Relaxed structures from a DFT study of PFO adsorbed on Ir(111)

They can include metastable forms and reference structures, such as a clean host or a free molecule. Learned potentials proposed many of the starting structures, and made any amorphous part.

A slab (FIr96OP), relaxed in rev-vdW-DF2 with the first 64 atoms held:
99
Lattice="10.9144 0 0 -5.4572 9.4522 0 0 0 27.5" pbc="T T F"
Ir 1.364 0.788 6
Ir 4.093 0.788 6
Ir 6.822 0.788 6
Ir 9.55 0.788 6
Ir 0 3.151 6
Ir 2.729 3.151 6
Ir 5.457 3.151 6
Ir 8.186 3.151 6
Ir -1.364 5.514 6
Ir 1.364 5.514 6
Ir 4.093 5.514 6
Ir 6.822 5.514 6
Ir -2.729 7.877 6
Ir 0 7.877 6
Ir 2.729 7.877 6
Ir 5.457 7.877 6
Ir 0 0 8.228
Ir 2.729 0 8.228
Ir 5.457 0 8.228
Ir 8.186 0 8.228
Ir -1.364 2.363 8.228
Ir 1.364 2.363 8.228
Ir 4.093 2.363 8.228
Ir 6.822 2.363 8.228
Ir -2.729 4.726 8.228
Ir 0 4.726 8.228
Ir 2.729 4.726 8.228
Ir 5.457 4.726 8.228
Ir -4.093 7.089 8.228
Ir -1.364 7.089 8.228
Ir 1.364 7.089 8.228
Ir 4.093 7.089 8.228
Ir 0 1.575 10.456
Ir 2.729 1.575 10.456
Ir 5.457 1.575 10.456
Ir 8.186 1.575 10.456
Ir -1.364 3.938 10.456
Ir 1.364 3.938 10.456
Ir 4.093 3.938 10.456
Ir 6.822 3.938 10.456
Ir -2.729 6.301 10.456
Ir 0 6.301 10.456
Ir 2.729 6.301 10.456
Ir 5.457 6.301 10.456
Ir -4.093 8.665 10.456
Ir -1.364 8.665 10.456
Ir 1.364 8.665 10.456
Ir 4.093 8.665 10.456
Ir 1.364 0.788 12.684
Ir 4.093 0.788 12.684
Ir 6.822 0.788 12.684
Ir 9.55 0.788 12.684
Ir 0 3.151 12.684
Ir 2.729 3.151 12.684
Ir 5.457 3.151 12.684
Ir 8.186 3.151 12.684
Ir -1.364 5.514 12.684
Ir 1.364 5.514 12.684
Ir 4.093 5.514 12.684
Ir 6.822 5.514 12.684
Ir -2.729 7.877 12.684
Ir 0 7.877 12.684
Ir 2.729 7.877 12.684
Ir 5.457 7.877 12.684
Ir 0.003 0.001 14.904
Ir 5.462 0.001 14.9
Ir 8.19 0.01 14.897
Ir -1.363 2.37 14.896
Ir 1.367 2.363 14.895
Ir 4.102 2.363 14.896
Ir 6.836 2.37 14.903
Ir -0.009 4.718 14.902
Ir 2.73 4.722 14.909
Ir 5.471 4.723 14.902
Ir 8.189 4.716 14.908
Ir -4.075 7.075 14.926
Ir -1.373 7.072 14.928
Ir 1.361 7.081 14.894
Ir 4.102 7.083 14.897
Ir -2.724 9.45 14.894
Ir 8.199 1.533 17.074
Ir 0.02 1.561 17.086
Ir 2.744 1.569 17.078
Ir 5.462 1.564 17.083
Ir 1.386 3.93 17.085
Ir 4.098 3.928 17.082
Ir 0.04 6.304 17.072
Ir 2.737 6.3 17.081
Ir 5.438 6.306 17.074
Ir -2.723 6.368 17.14
Ir -4.09 8.682 17.077
Ir -1.34 8.679 17.078
Ir 1.378 8.656 17.078
Ir 4.101 8.656 17.078
Ir -1.288 3.901 17.184
Ir 6.773 3.912 17.182
P 8.203 4.386 18.88
O -2.711 5.895 19.261
F 8.199 3.597 20.248

A slab (FIr96OP), relaxed in rev-vdW-DF2 with the first 64 atoms held:
99
Lattice="10.9144 0 0 -5.4572 9.4522 0 0 0 27.5" pbc="T T F"
Ir 1.364 0.788 6
Ir 4.093 0.788 6
Ir 6.822 0.788 6
Ir 9.55 0.788 6
Ir 0 3.151 6
Ir 2.729 3.151 6
Ir 5.457 3.151 6
Ir 8.186 3.151 6
Ir -1.364 5.514 6
Ir 1.364 5.514 6
Ir 4.093 5.514 6
Ir 6.822 5.514 6
Ir -2.729 7.877 6
Ir 0 7.877 6
Ir 2.729 7.877 6
Ir 5.457 7.877 6
Ir 0 0 8.228
Ir 2.729 0 8.228
Ir 5.457 0 8.228
Ir 8.186 0 8.228
Ir -1.364 2.363 8.228
Ir 1.364 2.363 8.228
Ir 4.093 2.363 8.228
Ir 6.822 2.363 8.228
Ir -2.729 4.726 8.228
Ir 0 4.726 8.228
Ir 2.729 4.726 8.228
Ir 5.457 4.726 8.228
Ir -4.093 7.089 8.228
Ir -1.364 7.089 8.228
Ir 1.364 7.089 8.228
Ir 4.093 7.089 8.228
Ir 0 1.575 10.456
Ir 2.729 1.575 10.456
Ir 5.457 1.575 10.456
Ir 8.186 1.575 10.456
Ir -1.364 3.938 10.456
Ir 1.364 3.938 10.456
Ir 4.093 3.938 10.456
Ir 6.822 3.938 10.456
Ir -2.729 6.301 10.456
Ir 0 6.301 10.456
Ir 2.729 6.301 10.456
Ir 5.457 6.301 10.456
Ir -4.093 8.665 10.456
Ir -1.364 8.665 10.456
Ir 1.364 8.665 10.456
Ir 4.093 8.665 10.456
Ir 1.364 0.788 12.684
Ir 4.093 0.788 12.684
Ir 6.822 0.788 12.684
Ir 9.55 0.788 12.684
Ir 0 3.151 12.684
Ir 2.729 3.151 12.684
Ir 5.457 3.151 12.684
Ir 8.186 3.151 12.684
Ir -1.364 5.514 12.684
Ir 1.364 5.514 12.684
Ir 4.093 5.514 12.684
Ir 6.822 5.514 12.684
Ir -2.729 7.877 12.684
Ir 0 7.877 12.684
Ir 2.729 7.877 12.684
Ir 5.457 7.877 12.684
Ir 4.112 2.348 14.926
Ir 6.813 2.346 14.928
Ir 1.374 2.356 14.897
Ir 9.547 2.354 14.894
Ir -2.724 4.727 14.9
Ir 0.005 4.736 14.897
Ir 2.732 4.726 14.904
Ir 5.463 4.723 14.894
Ir -4.084 7.089 14.896
Ir -1.35 7.095 14.903
Ir 1.366 7.095 14.896
Ir 4.096 7.088 14.895
Ir -5.455 9.447 14.909
Ir -2.714 9.449 14.902
Ir 0.003 9.442 14.908
Ir 2.72 9.444 14.902
Ir 0.009 1.573 17.081
Ir 2.71 1.579 17.074
Ir 5.464 1.641 17.14
Ir 8.226 1.577 17.072
Ir -1.35 3.929 17.078
Ir 1.373 3.929 17.078
Ir 4.097 3.955 17.077
Ir 6.847 3.952 17.078
Ir -2.723 6.289 17.083
Ir 0.014 6.258 17.074
Ir 2.749 6.286 17.086
Ir 5.473 6.295 17.078
Ir -4.088 8.653 17.082
Ir 4.114 8.655 17.085
Ir -1.412 8.637 17.181
Ir 1.441 8.627 17.184
P 0.018 9.111 18.88
O 5.474 1.167 19.263
F 0.015 8.312 20.243
